Relaxed crystal structures

KCuZnAs4 (I-4m2), relaxed in r2SCAN+rVV10:
{"group": "I-4m2", "cell": {"a": 6.929, "c": 6.804}, "sites": [["K", "2a", 0, 0, 0], ["Cu", "2c", 0, 0.5, 0.25], ["Zn", "2d", 0, 0.5, 0.75], ["As", "8i", 0.2526, 0, 0.511]]}

Cs2KCd3As3 (P63/mcm), relaxed in r2SCAN+rVV10:
{"group": "P6_3/mcm", "cell": {"a": 7.877, "c": 11.015}, "sites": [["K", "2b", 0, 0, 0], ["Cs", "4d", "1/3", "2/3", 0], ["Cd", "6g", 0.3317, 0, 0.25], ["As", "6g", 0.6693, 0, 0.25]]}

Cs2KZn3As3 (P63/mcm), relaxed in r2SCAN+rVV10:
{"group": "P6_3/mcm", "cell": {"a": 7.31, "c": 11.243}, "sites": [["K", "2b", 0, 0, 0], ["Cs", "4d", "1/3", "2/3", 0], ["Zn", "6g", 0.3327, 0, 0.25], ["As", "6g", 0.6703, 0, 0.25]]}

Cs2KZn3As3 (P63/mcm), relaxed in r2SCAN:
{"group": "P6_3/mcm", "cell": {"a": 7.345, "c": 11.383}, "sites": [["K", "2b", 0, 0, 0], ["Cs", "4d", "1/3", "2/3", 0], ["Zn", "6g", 0.3326, 0, 0.25], ["As", "6g", 0.6699, 0, 0.25]]}

KZnAl2As3 (P42/mmc), relaxed in r2SCAN+rVV10:
{"group": "P4_2/mmc", "cell": {"a": 6.989, "c": 7.013}, "sites": [["K", "2c", 0, 0.5, 0], ["Zn", "2e", 0, 0, 0.25], ["Al", "4k", 0.2419, 0.5, 0.5], ["As", "2f", 0.5, 0.5, 0.25], ["As", "4j", 0.2486, 0, 0]]}

Cs2KZn3As3 (P-62m), relaxed in r2SCAN+rVV10:
{"group": "P-62m", "cell": {"a": 7.303, "c": 5.62}, "sites": [["K", "1a", 0, 0, 0], ["Cs", "2c", "1/3", "2/3", 0], ["Zn", "3g", 0.3326, 0, 0.5], ["As", "3g", 0.6699, 0, 0.5]]}

Cs2KZn3As3 (P-6m2), relaxed in r2SCAN+rVV10:
{"group": "P-6m2", "cell": {"a": 4.209, "c": 16.764}, "sites": [["K", "1a", 0, 0, 0], ["Cs", "2g", 0, 0, 0.326], ["As", "2h", "1/3", "2/3", 0.1525], ["Zn", "2i", "2/3", "1/3", 0.1512], ["As", "1d", "1/3", "2/3", 0.5], ["Zn", "1f", "2/3", "1/3", 0.5]]}

Cs2KZn3As3 (P63/mmc), relaxed in r2SCAN+rVV10:
{"group": "P6_3/mmc", "cell": {"a": 4.213, "c": 33.4}, "sites": [["K", "2a", 0, 0, 0], ["Cs", "4e", 0, 0, 0.1627], ["As", "4f", "1/3", "2/3", 0.0757], ["Zn", "4f", "1/3", "2/3", 0.5751], ["As", "2c", "1/3", "2/3", 0.25], ["Zn", "2d", "1/3", "2/3", 0.75]]}
